Relaxed structures: Fm-3m CaF2(110) on I-42d ZnSiAs2(110)

2 cells of CaF2(110) on 1 of ZnSiAs2(110), with [1-12] along [1-11]; the film is strained by +3.0% and +0.4% in the plane and −1.7% along its normal. The learned potential PET-MAD placed the film on the substrate, for up to three pairs of terminations. DFT then relaxed up to 6 Å on each side of the interface, with the rest of the substrate held and the rest of the film rigid, and the same atoms of each slab alone.

The interface (24 As, 20 Ca, 40 F, 12 Si and 12 Zn atoms), relaxed in r2SCAN+rVV10:
108
Lattice="6.734 0 0 -2.0907 6.4012 0 0 0 56" pbc="T T F"
As 1.37 3.942 7.264
As 5.725 0.596 7.569
Zn -0.705 3.013 8.063
Si 1.563 6.024 8.085
Zn 2.264 3.272 9.507
As 2.271 0.794 9.559
Si -2.055 6.389 9.595
As 4.592 4.024 9.701
Zn 3.385 0.008 11.618
As 5.685 0.818 11.553
Si 5.686 3.183 11.614
As 1.19 3.961 11.63
As 4.556 3.96 13.527
Zn 0 0 13.577
As 2.293 0.841 13.627
Si 2.322 3.201 13.577
As 1.248 4.041 15.504
Si 3.367 0 15.554
As 5.602 0.76 15.604
Zn -1.045 3.201 15.554
Si 0 0 17.531
As 2.235 0.76 17.481
Zn 2.322 3.201 17.531
As 4.615 4.041 17.581
Zn 3.367 0 19.508
As 5.66 0.841 19.458
Si -1.045 3.201 19.508
As 1.189 3.96 19.558
As 4.556 3.96 21.435
Zn 0 0 21.485
As 2.293 0.841 21.535
Si 2.322 3.201 21.485
As 1.248 4.041 23.412
Si 3.367 0 23.462
As 5.602 0.76 23.512
Zn -1.045 3.201 23.462
As 2.224 0.767 25.393
Zn 2.347 3.21 25.431
Si 4.635 6.396 25.426
As 4.646 4.037 25.488
As 5.592 0.846 27.33
Si -0.975 3.206 27.404
Zn 3.257 0.049 27.495
As 1.253 3.998 27.466
Zn -1.795 6.284 28.989
Si 2.494 3.076 29.247
As 4.715 3.88 29.392
As 2.36 0.824 29.639
F 1.908 3.822 30.655
F 6.189 0.308 31.788
Ca -0.559 2.645 31.824
Ca 1.878 6.06 31.847
F 4.094 1.918 32.026
F 0.025 4.793 32.169
F 0.766 2.016 33.557
F 2.918 4.989 33.582
Ca -1.413 5.859 33.574
F 2.857 0.357 33.773
Ca 2.997 2.673 33.785
F 5.155 3.516 33.781
F 6.297 0.277 35.466
F 4.124 1.848 35.61
Ca -0.374 2.691 35.553
F 1.866 3.482 35.608
F -0.305 5.065 35.567
Ca 1.927 5.864 35.556
F 2.918 0.282 37.441
F 0.74 1.862 37.441
Ca 2.989 2.672 37.442
F 5.239 3.482 37.441
F 3.061 5.063 37.441
Ca -1.424 5.872 37.442
F 6.285 0.282 39.327
F 4.107 1.862 39.328
Ca -0.378 2.672 39.328
F 1.872 3.482 39.327
F -0.306 5.063 39.328
Ca 1.943 5.872 39.328
F 2.918 0.282 41.213
F 0.74 1.862 41.214
Ca 2.989 2.672 41.214
F 5.239 3.482 41.213
F 3.061 5.063 41.214
Ca -1.424 5.872 41.214
F 6.285 0.282 43.099
F 4.107 1.862 43.1
Ca -0.378 2.672 43.1
F 1.872 3.482 43.099
F -0.306 5.063 43.1
Ca 1.943 5.872 43.1
F 2.923 0.278 44.997
F 0.742 1.862 44.995
Ca 2.99 2.671 44.958
F 5.245 3.479 44.997
F 3.063 5.063 44.995
Ca -1.422 5.872 44.958
F 6.281 0.286 46.848
F 4.116 1.858 46.846
F 1.869 3.487 46.848
F -0.296 5.058 46.846
Ca -0.375 2.67 46.95
Ca 1.947 5.87 46.95
Ca 2.994 2.67 48.59
Ca -1.418 5.87 48.59
F 2.869 0.32 48.766
F 0.807 1.818 48.765
F 5.191 3.521 48.766
F 3.129 5.019 48.765

The strained slab of Fm-3m CaF2(110) alone (20 Ca and 40 F atoms), relaxed in r2SCAN+rVV10:
60
Lattice="6.734 0 0 -2.0907 6.4012 0 0 0 30.24" pbc="T T F"
F 6.223 0.348 6.642
F 4.151 1.851 6.643
F 1.809 3.549 6.643
F -0.26 5.051 6.644
Ca -0.387 2.7 6.798
Ca 1.935 5.901 6.798
Ca 2.978 2.7 8.449
Ca -1.433 5.9 8.449
F 2.903 0.314 8.547
F 0.733 1.887 8.548
F 5.224 3.514 8.547
F 3.055 5.088 8.548
F 6.275 0.309 10.401
F 4.093 1.892 10.401
Ca -0.39 2.7 10.435
F 1.862 3.51 10.4
F -0.319 5.092 10.401
Ca 1.932 5.901 10.435
F 2.904 0.311 12.291
F 0.726 1.891 12.292
Ca 2.975 2.701 12.292
F 5.226 3.512 12.291
F 3.048 5.092 12.292
Ca -1.437 5.901 12.292
F 6.271 0.311 14.177
F 4.093 1.891 14.178
Ca -0.392 2.701 14.178
F 1.859 3.512 14.177
F -0.319 5.092 14.178
Ca 1.93 5.901 14.178
F 2.904 0.311 16.063
F 0.726 1.891 16.064
Ca 2.975 2.701 16.064
F 5.226 3.512 16.063
F 3.048 5.092 16.064
Ca -1.437 5.901 16.064
F 6.271 0.311 17.949
F 1.859 3.512 17.949
F 4.093 1.891 17.95
Ca -0.392 2.701 17.951
F -0.319 5.092 17.95
Ca 1.93 5.901 17.951
F 2.91 0.308 19.847
F 0.728 1.891 19.846
Ca 2.977 2.701 19.808
F 5.231 3.508 19.847
F 3.05 5.092 19.846
Ca -1.435 5.901 19.808
F 6.268 0.315 21.698
F 4.103 1.887 21.696
F 1.856 3.516 21.698
F -0.31 5.088 21.696
Ca -0.389 2.699 21.8
Ca 1.933 5.899 21.8
Ca 2.981 2.699 23.44
Ca -1.431 5.899 23.44
F 2.856 0.349 23.616
F 0.793 1.847 23.615
F 5.177 3.55 23.616
F 3.115 5.048 23.615
